Relaxed structures: amorphous Al69B31 oxide

A learned potential made each cell by melting and quenching, and DFT then relaxed it at 0 K.

A cell of the glass, with its volume free (Al27B13O60), relaxed in r2SCAN+rVV10:
100
Lattice="10.0771 0 0 0 10.0771 0 0 0 10.0771" pbc="T T T"
O 3.638 0.286 0.072
O 6.11 5.95 0.093
Al 1.987 3.428 0.179
O 0.995 4.922 0.16
O 9.926 9.327 0.314
Al 9.354 4.313 0.393
Al 4.291 5.499 0.401
B 8.803 8.647 0.549
Al 1.652 6.565 0.561
O 2.083 8.386 0.563
O 5.37 8.706 0.574
O 7.507 3.233 0.684
Al 6.706 7.57 0.925
O 0.2 2.829 0.956
O 5.346 2.024 1.333
Al 4.88 0.231 1.414
B 4.485 3.062 1.473
O 3.097 2.821 1.623
O 5.058 4.293 1.603
O 8.574 5.349 1.621
O 3.02 5.924 1.634
Al 6.835 4.806 1.738
O 8.035 8.852 1.683
B 0.004 1.951 1.989
O 8.833 1.32 2.201
Al 7.094 1.952 2.165
O 0.546 6.873 2.236
O 6.505 6.506 2.447
O 3.821 0.315 2.844
O 6.336 0.447 2.805
O 0.977 1.657 2.856
Al 9.063 9.714 2.905
Al 2.687 1.592 2.968
B 1.139 7.946 2.951
O 0.611 9.147 3.029
O 7.211 3.539 3.116
Al 9.133 6.221 3.096
O 4.89 8.088 3.112
B 5.392 6.851 3.273
Al 3.076 5.951 3.402
O 2.25 7.571 3.733
O 4.734 5.853 3.901
O 8.549 7.643 3.962
Al 5.275 9.563 3.97
B 8.3 3.708 4.057
O 2.213 4.646 4.235
O 9.01 4.845 4.152
O 2.994 2.379 4.58
B 7.783 8.573 4.587
O 8.48 9.88 4.609
O 8.596 2.615 4.776
B 2.195 3.477 4.887
O 6.52 8.608 4.954
B 1.946 7.637 5.261
O 4.417 0.153 5.408
O 0.953 6.727 5.478
Al 8.422 1.216 5.71
O 1.564 8.984 5.763
O 3.307 7.499 5.882
O 1.368 3.437 6.029
Al 3.917 1.698 6.143
Al 1.148 5.262 6.309
Al 3.258 9.271 6.357
O 4.653 3.315 6.496
O 6.932 1.594 6.622
O 9.834 0.938 6.721
O 2.407 1.013 6.856
Al 6.403 3.237 6.929
O 7.61 4.463 6.951
Al 0.438 9.439 7.058
O 2.621 5.376 7.276
O 9.795 5.461 7.273
Al 0.803 2.259 7.365
O 9.115 8.407 7.382
B 7.697 8.24 7.525
Al 3.708 6.86 7.56
B 8.904 4.407 7.695
O 5.092 5.67 7.669
O 7.473 6.91 7.675
O 6.811 9.188 7.704
Al 3.927 4.329 7.805
O 4.567 1.204 7.867
Al 6.213 0.65 8.006
O 9.501 3.187 7.986
O 3.788 8.686 7.976
Al 6.707 5.483 8.434
Al 9.22 6.774 8.432
Al 2.904 0.833 8.648
O 1.384 9.595 8.594
O 6.25 3.521 8.742
O 1.855 2.302 8.874
O 8.479 5.097 9.084
O 0.644 7.316 9.245
O 6.957 1.334 9.448
O 3.534 6.759 9.443
O 3.594 4.1 9.534
B 6.894 2.667 9.626
B 0.987 8.719 9.709
Al 3.724 8.551 9.817
O 8.217 7.648 9.895
